Relaxed surfaces of Pd13Si2 (P-1)

Miller indices refer to the conventional cell with roughly a = 5.1 Å, b = 6.5 Å, c = 7.5 Å, alpha = 69.2°, beta = 79.2°, gamma = 80.9°. A slab's termination, or an adsorbate's site, needn't be the most stable one. Unless it was free, the lattice is the bulk crystal's, which may come from another functional.

A (11-2) slab (52 Pd and 8 Si atoms), relaxed in RPBE with the first 30 atoms held:
60
Lattice="7.6801 0 0 3.7002 13.1445 0 0 0 21.668" pbc="T T F"
Si 4.633 10.785 9.443
Pd 8.356 7.333 9.495
Pd 2.217 2.772 9.578
Pd 5.515 6.419 9.627
Pd 7.445 11.402 9.588
Pd 4.416 0.873 9.738
Pd 7.072 1.74 9.703
Pd 4.965 3.646 9.683
Pd 2.859 5.552 9.662
Pd 3.443 8.557 9.715
Pd 10.187 11.879 9.651
Pd 7.714 4.52 9.787
Pd 6.185 9.034 9.777
Si 8.998 9.651 9.923
Pd 5.274 13.103 9.87
Si 5.898 1.286 11.745
Pd 5.641 10.978 11.798
Pd 1.03 1.904 11.891
Pd 7.182 6.418 11.881
Pd 10.48 10.064 11.93
Pd 3.772 2.381 11.953
Pd 1.701 4.519 12.041
Pd 4.357 5.385 12.006
Pd 2.25 7.292 11.985
Pd 7.824 9.198 11.965
Pd 8.408 12.202 12.017
Pd 4.999 8.165 12.09
Pd 11.151 12.679 12.08
Si 2.582 0.152 12.225
Pd 6.539 3.605 12.173
Pd 2.442 7.733 7.214
Pd 3.434 3.781 7.294
Pd 6.096 4.901 7.318
Pd 5.205 8.219 7.266
Pd 8.622 12.342 7.334
Pd 5.528 1.948 7.401
Pd 8.21 2.755 7.39
Pd 8.848 5.36 7.372
Pd 5.758 11.298 7.421
Pd 7.656 0.049 7.46
Pd 2.739 0.958 7.479
Si 7.245 7.078 7.463
Pd 3.131 10.388 7.452
Pd 7.99 9.46 7.597
Si 4.009 6.05 7.682
Si 3.206 4.887 13.986
Pd 6.905 1.477 14.071
Pd 4.084 0.549 14.216
Si 7.651 3.86 14.205
Pd 4.477 9.979 14.189
Pd 7.24 10.888 14.208
Pd 5.157 12.784 14.247
Pd 6.047 5.578 14.296
Pd 8.799 6.036 14.35
Pd 6.685 8.182 14.278
Pd 9.368 8.989 14.267
Pd 9.974 11.74 14.334
Pd 2.01 2.718 14.402
Pd 3.781 7.157 14.374
Pd 4.773 3.205 14.454

A (11-2) slab (52 Pd and 8 Si atoms), relaxed in RPBE with the first 30 atoms held:
60
Lattice="7.6801 0 0 3.7002 13.1445 0 0 0 21.668" pbc="T T F"
Pd 3.434 3.781 6.044
Pd 2.442 7.733 5.964
Pd 5.205 8.219 6.016
Pd 8.21 2.755 6.14
Pd 6.096 4.901 6.068
Pd 8.848 5.36 6.122
Pd 8.622 12.342 6.084
Pd 7.656 0.049 6.21
Pd 2.739 0.958 6.229
Pd 5.528 1.948 6.151
Si 7.245 7.078 6.213
Pd 3.131 10.388 6.202
Pd 5.758 11.298 6.171
Pd 7.99 9.46 6.347
Si 4.009 6.05 6.432
Pd 8.356 7.333 8.245
Si 4.633 10.785 8.193
Pd 2.217 2.772 8.328
Pd 7.445 11.402 8.338
Pd 4.965 3.646 8.433
Pd 2.859 5.552 8.412
Pd 5.515 6.419 8.377
Pd 10.187 11.879 8.401
Pd 4.416 0.873 8.488
Pd 7.072 1.74 8.453
Pd 7.714 4.52 8.537
Pd 3.443 8.557 8.465
Pd 6.185 9.034 8.527
Pd 5.274 13.103 8.62
Si 8.998 9.651 8.673
Si 5.879 1.191 10.453
Pd 5.658 10.944 10.527
Pd 1.058 1.888 10.685
Pd 7.214 6.364 10.689
Pd 2.274 7.245 10.725
Pd 7.846 9.119 10.68
Pd 10.486 10.036 10.666
Pd 8.428 12.168 10.738
Pd 3.79 2.37 10.781
Pd 6.448 3.539 10.802
Pd 4.389 5.363 10.764
Pd 5.019 8.12 10.806
Pd 11.187 12.647 10.833
Pd 1.667 4.501 10.863
Si 2.598 0.112 11.003
Si 7.735 3.843 12.75
Pd 6.899 1.467 12.779
Si 3.237 4.851 12.755
Pd 4.492 9.937 12.915
Pd 7.254 10.837 12.921
Pd 4.103 0.492 12.972
Pd 6.696 8.131 13.016
Pd 9.387 8.944 13
Pd 5.164 12.748 13.016
Pd 6.096 5.495 13.067
Pd 8.847 6.04 13.145
Pd 3.835 7.12 13.109
Pd 9.986 11.698 13.07
Pd 2.033 2.669 13.204
Pd 4.778 3.166 13.259

A (11-2) slab with N added as an adsorbate (1 N, 52 Pd and 8 Si atoms), relaxed in RPBE with the first 30 atoms held:
61
Lattice="7.6801 0 0 3.7002 13.1445 0 0 0 21.668" pbc="T T F"
Pd 3.434 3.781 6.044
Pd 2.442 7.733 5.964
Pd 5.205 8.219 6.016
Pd 8.21 2.755 6.14
Pd 6.096 4.901 6.068
Pd 8.848 5.36 6.122
Pd 8.622 12.342 6.084
Pd 7.656 0.049 6.21
Pd 2.739 0.958 6.229
Pd 5.528 1.948 6.151
Si 7.245 7.078 6.213
Pd 3.131 10.388 6.202
Pd 5.758 11.298 6.171
Pd 7.99 9.46 6.347
Si 4.009 6.05 6.432
Pd 8.356 7.333 8.245
Si 4.633 10.785 8.193
Pd 2.217 2.772 8.328
Pd 7.445 11.402 8.338
Pd 4.965 3.646 8.433
Pd 2.859 5.552 8.412
Pd 5.515 6.419 8.377
Pd 10.187 11.879 8.401
Pd 4.416 0.873 8.488
Pd 7.072 1.74 8.453
Pd 7.714 4.52 8.537
Pd 3.443 8.557 8.465
Pd 6.185 9.034 8.527
Pd 5.274 13.103 8.62
Si 8.998 9.651 8.673
Si 5.852 1.211 10.474
Pd 5.657 10.969 10.543
Pd 2.838 10.034 10.648
Pd 1.075 1.902 10.683
Pd 7.228 6.382 10.688
Pd 2.285 7.26 10.736
Pd 7.853 9.137 10.701
Pd 8.458 12.103 10.725
Pd 3.796 2.443 10.775
Pd 6.463 3.552 10.804
Pd 1.672 4.519 10.849
Pd 4.402 5.384 10.759
Pd 5.04 8.141 10.83
Pd 11.175 12.678 10.817
Si 2.688 0.163 10.858
Si 7.763 3.841 12.749
Si 3.25 4.813 12.732
Pd 6.95 1.492 12.787
Pd 4.199 0.532 12.888
Pd 7.254 10.871 12.93
Pd 5.271 12.853 12.909
Pd 6.75 8.123 13.046
Pd 4.604 9.927 13.01
Pd 6.128 5.494 13.052
Pd 8.864 6.026 13.138
Pd 3.86 7.063 13.108
Pd 9.413 8.914 13.069
Pd 10.006 11.755 13.116
Pd 2.062 2.669 13.215
Pd 4.814 3.176 13.294
N 2.935 10.132 13.889

A (11-2) slab with N added as an adsorbate (1 N, 52 Pd and 8 Si atoms), relaxed in RPBE with the first 30 atoms held:
61
Lattice="7.6801 0 0 3.7002 13.1445 0 0 0 21.668" pbc="T T F"
Pd 3.434 3.781 6.044
Pd 2.442 7.733 5.964
Pd 5.205 8.219 6.016
Pd 8.21 2.755 6.14
Pd 6.096 4.901 6.068
Pd 8.848 5.36 6.122
Pd 8.622 12.342 6.084
Pd 7.656 0.049 6.21
Pd 2.739 0.958 6.229
Pd 5.528 1.948 6.151
Si 7.245 7.078 6.213
Pd 3.131 10.388 6.202
Pd 5.758 11.298 6.171
Pd 7.99 9.46 6.347
Si 4.009 6.05 6.432
Pd 8.356 7.333 8.245
Si 4.633 10.785 8.193
Pd 2.217 2.772 8.328
Pd 7.445 11.402 8.338
Pd 4.965 3.646 8.433
Pd 2.859 5.552 8.412
Pd 5.515 6.419 8.377
Pd 10.187 11.879 8.401
Pd 4.416 0.873 8.488
Pd 7.072 1.74 8.453
Pd 7.714 4.52 8.537
Pd 3.443 8.557 8.465
Pd 6.185 9.034 8.527
Pd 5.274 13.103 8.62
Si 8.998 9.651 8.673
Si 5.863 1.199 10.465
Pd 5.678 10.974 10.549
Pd 1.057 1.895 10.69
Pd 7.224 6.376 10.691
Pd 2.279 7.252 10.742
Pd 7.858 9.131 10.686
Pd 2.849 10.024 10.67
Pd 8.444 12.122 10.741
Pd 3.789 2.436 10.76
Pd 6.456 3.547 10.799
Pd 4.403 5.385 10.768
Pd 5.03 8.147 10.806
Pd 11.174 12.652 10.837
Si 2.66 0.163 10.898
Pd 1.672 4.513 10.861
Si 7.763 3.826 12.739
Si 3.247 4.852 12.749
Pd 6.913 1.476 12.784
Pd 4.13 0.559 12.9
Pd 4.591 9.959 12.918
Pd 5.225 12.789 12.944
Pd 6.691 8.094 13.011
Pd 6.136 5.473 13.07
Pd 8.871 6.04 13.145
Pd 3.882 7.119 13.098
Pd 9.43 8.903 13.062
Pd 7.244 10.864 13.099
Pd 2.06 2.672 13.21
Pd 10.05 11.733 13.159
Pd 4.796 3.184 13.266
N 8.886 10.47 13.978

A (023) slab (52 Pd and 8 Si atoms), relaxed in RPBE:
60
Lattice="5.0956 0 0 0.3431 20.1047 0 0 0 21.7628" pbc="T T F"
Pd 4.073 12.769 7.089
Pd 3.961 0.97 7.313
Pd 2.776 10.386 7.425
Pd 1.753 19.833 7.355
Si 1.896 2.072 7.526
Pd 5.078 3.483 7.535
Pd 0.235 6.356 7.508
Pd 0.245 9.098 7.57
Pd 1.526 14.106 7.616
Pd 1.654 17.012 7.593
Pd 4.218 18.301 7.59
Pd 2.43 4.626 7.661
Pd 2.811 7.574 7.651
Pd 4.051 15.521 7.775
Si 0.708 11.46 7.881
Pd 0.645 1.434 9.523
Pd 3.184 2.618 9.539
Pd 4.251 5.142 9.641
Pd 2.246 12.168 9.595
Pd 4.794 13.387 9.649
Si 2.753 14.638 9.618
Pd 0.825 18.733 9.747
Pd 3.405 19.951 9.743
Si 1.198 3.98 9.807
Pd 1.994 9.306 9.836
Pd 4.616 10.637 9.787
Pd 1.756 6.442 9.95
Pd 4.378 7.851 10.036
Pd 0.756 15.942 9.96
Pd 3.235 17.142 9.997
Pd 5.062 3.032 11.727
Pd 2.588 4.44 11.812
Pd 1.453 13.845 11.766
Pd 3.932 15.045 11.803
Pd 2.351 1.577 11.927
Pd 4.824 0.246 11.975
Si 3.147 6.903 11.956
Pd 1.283 11.036 12.02
Pd 3.863 12.255 12.016
Pd 5.189 5.741 12.122
Si 1.935 16.35 12.145
Pd 4.99 17.6 12.113
Pd 1.161 8.265 12.224
Pd 3.699 9.449 12.24
Pd 2.442 18.82 12.167
Si 3.98 19.527 13.882
Pd 0.637 15.466 13.988
Pd 1.534 3.309 14.111
Pd 1.915 6.257 14.101
Pd 3.162 16.881 14.147
Pd 4.1 1.785 14.193
Pd 4.362 7.4 14.228
Si 2.449 8.811 14.237
Pd 0.469 12.687 14.173
Pd 3.034 13.976 14.17
Pd 1.569 0.497 14.338
Pd 4.11 4.527 14.254
Pd 0.384 9.913 14.449
Pd 2.935 11.155 14.407
Pd 0.615 18.219 14.674

A (023) slab with N added as an adsorbate (1 N, 52 Pd and 8 Si atoms), relaxed in RPBE with the first 30 atoms held:
61
Lattice="5.0956 0 0 0.3431 20.1047 0 0 0 21.7628" pbc="T T F"
Pd 4.073 12.769 5.839
Pd 3.961 0.97 6.063
Pd 1.753 19.833 6.105
Pd 2.776 10.386 6.175
Si 1.896 2.072 6.276
Pd 5.078 3.483 6.285
Pd 0.235 6.356 6.258
Pd 0.245 9.098 6.32
Pd 1.654 17.012 6.343
Pd 4.218 18.301 6.34
Pd 2.43 4.626 6.411
Pd 2.811 7.574 6.401
Pd 1.526 14.106 6.366
Pd 4.051 15.521 6.525
Si 0.708 11.46 6.631
Pd 0.645 1.434 8.273
Pd 3.184 2.618 8.289
Pd 2.246 12.168 8.345
Pd 4.251 5.142 8.391
Pd 4.794 13.387 8.399
Si 2.753 14.638 8.368
Pd 4.616 10.637 8.537
Pd 0.825 18.733 8.497
Pd 3.405 19.951 8.493
Si 1.198 3.98 8.557
Pd 1.994 9.306 8.586
Pd 1.756 6.442 8.7
Pd 0.756 15.942 8.71
Pd 3.235 17.142 8.747
Pd 4.378 7.851 8.786
Pd 5.057 3.04 10.435
Pd 1.456 13.843 10.509
Pd 2.575 4.454 10.601
Pd 3.937 15.043 10.555
Pd 2.34 1.59 10.694
Si 3.136 6.936 10.696
Pd 4.794 0.241 10.777
Pd 1.28 11.045 10.767
Pd 3.864 12.257 10.762
Pd 5.169 5.753 10.886
Si 1.93 16.332 10.892
Pd 4.988 17.597 10.873
Pd 2.427 18.802 10.887
Pd 1.145 8.284 10.964
Pd 3.689 9.458 10.991
Si 3.977 19.335 12.635
Pd 0.643 15.442 12.738
Pd 1.92 6.309 12.846
Pd 1.524 3.275 12.924
Pd 0.471 12.688 12.919
Pd 3.038 13.965 12.917
Pd 3.171 16.857 12.899
Pd 4.055 1.783 12.968
Pd 4.374 7.437 12.983
Si 2.441 8.825 12.992
Pd 1.626 0.401 13.075
Pd 4.098 4.588 13.106
Pd 0.385 9.936 13.2
Pd 2.936 11.162 13.161
Pd 0.648 18.143 13.484
N 5.021 3.15 13.93

A (023) slab with N added as an adsorbate (1 N, 52 Pd and 8 Si atoms), relaxed in RPBE with the first 30 atoms held:
61
Lattice="5.0956 0 0 0.3431 20.1047 0 0 0 21.7628" pbc="T T F"
Pd 4.073 12.769 5.839
Pd 3.961 0.97 6.063
Pd 1.753 19.833 6.105
Pd 2.776 10.386 6.175
Si 1.896 2.072 6.276
Pd 5.078 3.483 6.285
Pd 0.235 6.356 6.258
Pd 0.245 9.098 6.32
Pd 1.654 17.012 6.343
Pd 4.218 18.301 6.34
Pd 2.43 4.626 6.411
Pd 2.811 7.574 6.401
Pd 1.526 14.106 6.366
Pd 4.051 15.521 6.525
Si 0.708 11.46 6.631
Pd 0.645 1.434 8.273
Pd 3.184 2.618 8.289
Pd 2.246 12.168 8.345
Pd 4.251 5.142 8.391
Pd 4.794 13.387 8.399
Si 2.753 14.638 8.368
Pd 4.616 10.637 8.537
Pd 0.825 18.733 8.497
Pd 3.405 19.951 8.493
Si 1.198 3.98 8.557
Pd 1.994 9.306 8.586
Pd 1.756 6.442 8.7
Pd 0.756 15.942 8.71
Pd 3.235 17.142 8.747
Pd 4.378 7.851 8.786
Pd 5.062 3.019 10.49
Pd 1.438 13.833 10.527
Pd 3.921 15.056 10.54
Pd 2.59 4.455 10.61
Si 3.162 6.907 10.602
Pd 4.807 0.233 10.72
Pd 2.336 1.577 10.672
Pd 1.256 11.011 10.799
Pd 3.85 12.279 10.754
Pd 5.18 5.734 10.88
Si 1.914 16.324 10.904
Pd 4.988 17.6 10.888
Pd 2.439 18.81 10.881
Pd 3.707 9.503 10.963
Pd 1.208 8.198 11.109
Si 3.967 19.452 12.625
Pd 0.579 15.472 12.745
Pd 4.027 1.704 12.938
Pd 1.546 3.169 12.935
Pd 4.042 7.38 12.865
Pd 0.395 12.717 12.932
Pd 2.998 14.068 12.918
Pd 3.105 16.915 12.91
Pd 1.516 0.398 13.045
Si 2.443 9.087 12.991
Pd 1.627 6.079 13.145
Pd 4.106 4.527 13.159
Pd 0.269 9.901 13.222
Pd 2.886 11.335 13.193
Pd 0.552 18.159 13.517
N 0.754 4.565 13.944

A (11-2) slab with H added as an adsorbate (1 H, 52 Pd and 8 Si atoms), relaxed in RPBE with the first 30 atoms held:
61
Lattice="7.6801 0 0 3.7002 13.1445 0 0 0 21.668" pbc="T T F"
Pd 3.434 3.781 6.044
Pd 2.442 7.733 5.964
Pd 5.205 8.219 6.016
Pd 8.21 2.755 6.14
Pd 6.096 4.901 6.068
Pd 8.848 5.36 6.122
Pd 8.622 12.342 6.084
Pd 7.656 0.049 6.21
Pd 2.739 0.958 6.229
Pd 5.528 1.948 6.151
Si 7.245 7.078 6.213
Pd 3.131 10.388 6.202
Pd 5.758 11.298 6.171
Pd 7.99 9.46 6.347
Si 4.009 6.05 6.432
Pd 8.356 7.333 8.245
Si 4.633 10.785 8.193
Pd 2.217 2.772 8.328
Pd 7.445 11.402 8.338
Pd 4.965 3.646 8.433
Pd 2.859 5.552 8.412
Pd 5.515 6.419 8.377
Pd 10.187 11.879 8.401
Pd 4.416 0.873 8.488
Pd 7.072 1.74 8.453
Pd 7.714 4.52 8.537
Pd 3.443 8.557 8.465
Pd 6.185 9.034 8.527
Pd 5.274 13.103 8.62
Si 8.998 9.651 8.673
Si 5.86 1.208 10.473
Pd 5.668 10.962 10.531
Pd 1.074 1.902 10.678
Pd 7.22 6.381 10.684
Pd 2.282 7.26 10.723
Pd 7.864 9.14 10.685
Pd 2.839 10.05 10.659
Pd 8.46 12.127 10.72
Pd 3.795 2.433 10.763
Pd 6.461 3.553 10.802
Pd 4.4 5.381 10.76
Pd 5.029 8.136 10.811
Pd 11.186 12.675 10.81
Si 2.664 0.149 10.903
Pd 1.67 4.522 10.856
Si 7.766 3.855 12.744
Si 3.247 4.849 12.744
Pd 6.932 1.49 12.775
Pd 4.17 0.53 12.891
Pd 4.496 9.961 12.941
Pd 5.227 12.816 12.932
Pd 6.738 8.122 13.027
Pd 9.442 8.965 12.996
Pd 7.303 10.878 12.951
Pd 6.12 5.494 13.055
Pd 8.863 6.059 13.133
Pd 3.852 7.109 13.103
Pd 10.013 11.728 13.058
Pd 2.056 2.668 13.195
Pd 4.795 3.182 13.27
H 6.125 9.702 13.67

A (11-2) slab with H added as an adsorbate (1 H, 52 Pd and 8 Si atoms), relaxed in RPBE with the first 30 atoms held:
61
Lattice="7.6801 0 0 3.7002 13.1445 0 0 0 21.668" pbc="T T F"
Pd 3.434 3.781 6.044
Pd 2.442 7.733 5.964
Pd 5.205 8.219 6.016
Pd 8.21 2.755 6.14
Pd 6.096 4.901 6.068
Pd 8.848 5.36 6.122
Pd 8.622 12.342 6.084
Pd 7.656 0.049 6.21
Pd 2.739 0.958 6.229
Pd 5.528 1.948 6.151
Si 7.245 7.078 6.213
Pd 3.131 10.388 6.202
Pd 5.758 11.298 6.171
Pd 7.99 9.46 6.347
Si 4.009 6.05 6.432
Pd 8.356 7.333 8.245
Si 4.633 10.785 8.193
Pd 2.217 2.772 8.328
Pd 7.445 11.402 8.338
Pd 4.965 3.646 8.433
Pd 2.859 5.552 8.412
Pd 5.515 6.419 8.377
Pd 10.187 11.879 8.401
Pd 4.416 0.873 8.488
Pd 7.072 1.74 8.453
Pd 7.714 4.52 8.537
Pd 3.443 8.557 8.465
Pd 6.185 9.034 8.527
Pd 5.274 13.103 8.62
Si 8.998 9.651 8.673
Si 5.877 1.19 10.458
Pd 5.671 10.952 10.529
Pd 1.056 1.894 10.683
Pd 7.214 6.373 10.683
Pd 2.27 7.25 10.722
Pd 7.848 9.128 10.685
Pd 10.496 10.032 10.669
Pd 8.434 12.154 10.737
Pd 3.792 2.39 10.776
Pd 6.447 3.545 10.801
Pd 4.387 5.372 10.76
Pd 5.026 8.131 10.812
Pd 11.19 12.647 10.83
Pd 1.664 4.507 10.858
Si 2.619 0.132 10.955
Si 7.737 3.851 12.748
Si 3.235 4.85 12.749
Pd 6.902 1.476 12.775
Pd 4.125 0.511 12.95
Pd 4.522 9.956 12.949
Pd 7.25 10.855 12.932
Pd 6.714 8.138 13.022
Pd 9.393 8.961 13.035
Pd 5.197 12.791 12.985
Pd 6.095 5.503 13.052
Pd 8.843 6.048 13.131
Pd 3.833 7.115 13.098
Pd 9.981 11.761 13.109
Pd 2.034 2.674 13.202
Pd 4.782 3.177 13.268
H 2.902 10.151 13.714

A (11-2) slab with H added as an adsorbate (1 H, 52 Pd and 8 Si atoms), relaxed in RPBE with the first 30 atoms held:
61
Lattice="7.6801 0 0 3.7002 13.1445 0 0 0 21.668" pbc="T T F"
Pd 3.434 3.781 6.044
Pd 2.442 7.733 5.964
Pd 5.205 8.219 6.016
Pd 8.21 2.755 6.14
Pd 6.096 4.901 6.068
Pd 8.848 5.36 6.122
Pd 8.622 12.342 6.084
Pd 7.656 0.049 6.21
Pd 2.739 0.958 6.229
Pd 5.528 1.948 6.151
Si 7.245 7.078 6.213
Pd 3.131 10.388 6.202
Pd 5.758 11.298 6.171
Pd 7.99 9.46 6.347
Si 4.009 6.05 6.432
Pd 8.356 7.333 8.245
Si 4.633 10.785 8.193
Pd 2.217 2.772 8.328
Pd 7.445 11.402 8.338
Pd 4.965 3.646 8.433
Pd 2.859 5.552 8.412
Pd 5.515 6.419 8.377
Pd 10.187 11.879 8.401
Pd 4.416 0.873 8.488
Pd 7.072 1.74 8.453
Pd 7.714 4.52 8.537
Pd 3.443 8.557 8.465
Pd 6.185 9.034 8.527
Pd 5.274 13.103 8.62
Si 8.998 9.651 8.673
Si 5.869 1.191 10.456
Pd 5.66 10.948 10.531
Pd 1.061 1.892 10.685
Pd 7.214 6.367 10.686
Pd 2.276 7.245 10.727
Pd 7.851 9.124 10.687
Pd 10.502 10.033 10.674
Pd 8.439 12.141 10.742
Pd 3.791 2.389 10.774
Pd 6.448 3.54 10.801
Pd 4.39 5.369 10.764
Pd 5.018 8.125 10.802
Pd 11.186 12.655 10.816
Pd 1.669 4.505 10.86
Si 2.62 0.124 10.959
Si 7.747 3.834 12.744
Pd 6.903 1.468 12.773
Si 3.24 4.845 12.754
Pd 4.11 0.511 12.942
Pd 4.521 9.932 12.922
Pd 6.686 8.109 13.016
Pd 9.399 8.922 13.02
Pd 7.236 10.844 12.967
Pd 5.177 12.759 12.979
Pd 6.108 5.479 13.062
Pd 8.853 6.04 13.137
Pd 3.852 7.111 13.102
Pd 10.017 11.723 13.089
Pd 2.041 2.663 13.205
Pd 4.782 3.166 13.266
H 8.845 10.491 13.711

A (11-2) slab with O added as an adsorbate (1 O, 52 Pd and 8 Si atoms), relaxed in RPBE with the first 30 atoms held:
61
Lattice="7.6801 0 0 3.7002 13.1445 0 0 0 21.668" pbc="T T F"
Pd 3.434 3.781 6.044
Pd 2.442 7.733 5.964
Pd 5.205 8.219 6.016
Pd 8.21 2.755 6.14
Pd 6.096 4.901 6.068
Pd 8.848 5.36 6.122
Pd 8.622 12.342 6.084
Pd 7.656 0.049 6.21
Pd 2.739 0.958 6.229
Pd 5.528 1.948 6.151
Si 7.245 7.078 6.213
Pd 3.131 10.388 6.202
Pd 5.758 11.298 6.171
Pd 7.99 9.46 6.347
Si 4.009 6.05 6.432
Pd 8.356 7.333 8.245
Si 4.633 10.785 8.193
Pd 2.217 2.772 8.328
Pd 7.445 11.402 8.338
Pd 4.965 3.646 8.433
Pd 2.859 5.552 8.412
Pd 5.515 6.419 8.377
Pd 10.187 11.879 8.401
Pd 4.416 0.873 8.488
Pd 7.072 1.74 8.453
Pd 7.714 4.52 8.537
Pd 3.443 8.557 8.465
Pd 6.185 9.034 8.527
Pd 5.274 13.103 8.62
Si 8.998 9.651 8.673
Si 5.841 1.224 10.478
Pd 5.677 10.974 10.521
Pd 1.067 1.93 10.66
Pd 7.158 6.394 10.661
Pd 2.276 7.285 10.704
Pd 7.846 9.142 10.688
Pd 10.496 10.06 10.658
Pd 8.446 12.158 10.72
Pd 3.777 2.475 10.752
Pd 6.466 3.569 10.776
Pd 5.009 8.161 10.799
Pd 11.194 12.68 10.794
Si 2.641 0.17 10.914
Pd 4.353 5.369 10.854
Pd 1.621 4.565 11.013
Pd 6.922 1.48 12.731
Si 7.621 3.968 12.798
Pd 4.145 0.621 12.868
Si 3.127 5.261 12.866
Pd 4.469 10.162 12.917
Pd 7.234 10.996 12.937
Pd 6.6 8.345 13.041
Pd 9.324 9.179 13.027
Pd 5.187 12.895 12.95
Pd 6.05 5.712 13.119
Pd 8.715 6.4 13.057
Pd 3.807 7.457 13.139
Pd 9.982 11.857 13.074
Pd 5.014 3.235 13.218
Pd 1.818 2.6 13.261
O 3.249 4.137 14.067

A (11-2) slab with O added as an adsorbate (1 O, 52 Pd and 8 Si atoms), relaxed in RPBE with the first 30 atoms held:
61
Lattice="7.6801 0 0 3.7002 13.1445 0 0 0 21.668" pbc="T T F"
Pd 3.434 3.781 6.044
Pd 2.442 7.733 5.964
Pd 5.205 8.219 6.016
Pd 8.21 2.755 6.14
Pd 6.096 4.901 6.068
Pd 8.848 5.36 6.122
Pd 8.622 12.342 6.084
Pd 7.656 0.049 6.21
Pd 2.739 0.958 6.229
Pd 5.528 1.948 6.151
Si 7.245 7.078 6.213
Pd 3.131 10.388 6.202
Pd 5.758 11.298 6.171
Pd 7.99 9.46 6.347
Si 4.009 6.05 6.432
Pd 8.356 7.333 8.245
Si 4.633 10.785 8.193
Pd 2.217 2.772 8.328
Pd 7.445 11.402 8.338
Pd 4.965 3.646 8.433
Pd 2.859 5.552 8.412
Pd 5.515 6.419 8.377
Pd 10.187 11.879 8.401
Pd 4.416 0.873 8.488
Pd 7.072 1.74 8.453
Pd 7.714 4.52 8.537
Pd 3.443 8.557 8.465
Pd 6.185 9.034 8.527
Pd 5.274 13.103 8.62
Si 8.998 9.651 8.673
Si 5.896 1.247 10.424
Pd 5.604 10.912 10.518
Pd 1.067 1.858 10.683
Pd 4.402 5.321 10.697
Pd 7.208 6.353 10.672
Pd 2.239 7.234 10.71
Pd 7.814 9.125 10.673
Pd 10.439 10.026 10.667
Pd 8.368 12.253 10.748
Pd 1.705 4.483 10.77
Pd 4.988 8.078 10.806
Pd 11.162 12.63 10.823
Pd 3.836 2.388 10.854
Pd 6.557 3.563 11.002
Si 2.498 0.056 11.102
Pd 6.66 1.269 12.73
Si 3.238 4.816 12.678
Pd 4.417 9.874 12.914
Pd 7.165 10.831 12.902
Pd 3.901 0.496 13.033
Pd 5.937 5.566 12.977
Pd 6.644 8.14 13.012
Pd 9.288 8.886 12.997
Pd 9.886 11.603 13.034
Pd 1.927 2.795 13.11
Pd 8.752 5.861 13.106
Pd 3.687 7.101 13.096
Pd 5.007 12.662 13.08
Si 7.452 3.78 13.309
Pd 4.67 3.196 13.526
O 6.705 2.913 14.484

A (11-2) slab (52 Pd and 8 Si atoms), relaxed in RPBE with the first 30 atoms held:
60
Lattice="7.6801 0 0 3.7002 13.1445 0 0 0 21.668" pbc="T T F"
Pd 3.434 3.781 6.044
Pd 2.442 7.733 5.964
Pd 5.205 8.219 6.016
Pd 8.21 2.755 6.14
Pd 6.096 4.901 6.068
Pd 8.848 5.36 6.122
Pd 8.622 12.342 6.084
Pd 7.656 0.049 6.21
Pd 2.739 0.958 6.229
Pd 5.528 1.948 6.151
Si 7.245 7.078 6.213
Pd 3.131 10.388 6.202
Pd 5.758 11.298 6.171
Pd 7.99 9.46 6.347
Si 4.009 6.05 6.432
Pd 8.356 7.333 8.245
Si 4.633 10.785 8.193
Pd 2.217 2.772 8.328
Pd 7.445 11.402 8.338
Pd 4.965 3.646 8.433
Pd 2.859 5.552 8.412
Pd 5.515 6.419 8.377
Pd 10.187 11.879 8.401
Pd 4.416 0.873 8.488
Pd 7.072 1.74 8.453
Pd 7.714 4.52 8.537
Pd 3.443 8.557 8.465
Pd 6.185 9.034 8.527
Pd 5.274 13.103 8.62
Si 8.998 9.651 8.673
Si 5.875 1.195 10.456
Pd 5.657 10.947 10.526
Pd 1.061 1.891 10.686
Pd 7.212 6.369 10.688
Pd 2.272 7.248 10.724
Pd 7.846 9.123 10.68
Pd 10.489 10.041 10.663
Pd 8.432 12.162 10.735
Pd 3.792 2.385 10.777
Pd 6.45 3.543 10.804
Pd 4.388 5.368 10.762
Pd 5.016 8.124 10.807
Pd 11.186 12.654 10.827
Pd 1.665 4.507 10.864
Si 2.61 0.119 10.981
Pd 6.905 1.47 12.778
Si 7.738 3.844 12.753
Si 3.239 4.853 12.755
Pd 4.498 9.94 12.914
Pd 7.261 10.84 12.922
Pd 4.112 0.498 12.959
Pd 6.696 8.134 13.017
Pd 9.388 8.948 12.996
Pd 5.177 12.754 12.998
Pd 6.095 5.495 13.061
Pd 8.845 6.043 13.142
Pd 3.835 7.122 13.106
Pd 9.993 11.7 13.066
Pd 2.038 2.67 13.204
Pd 4.781 3.168 13.265
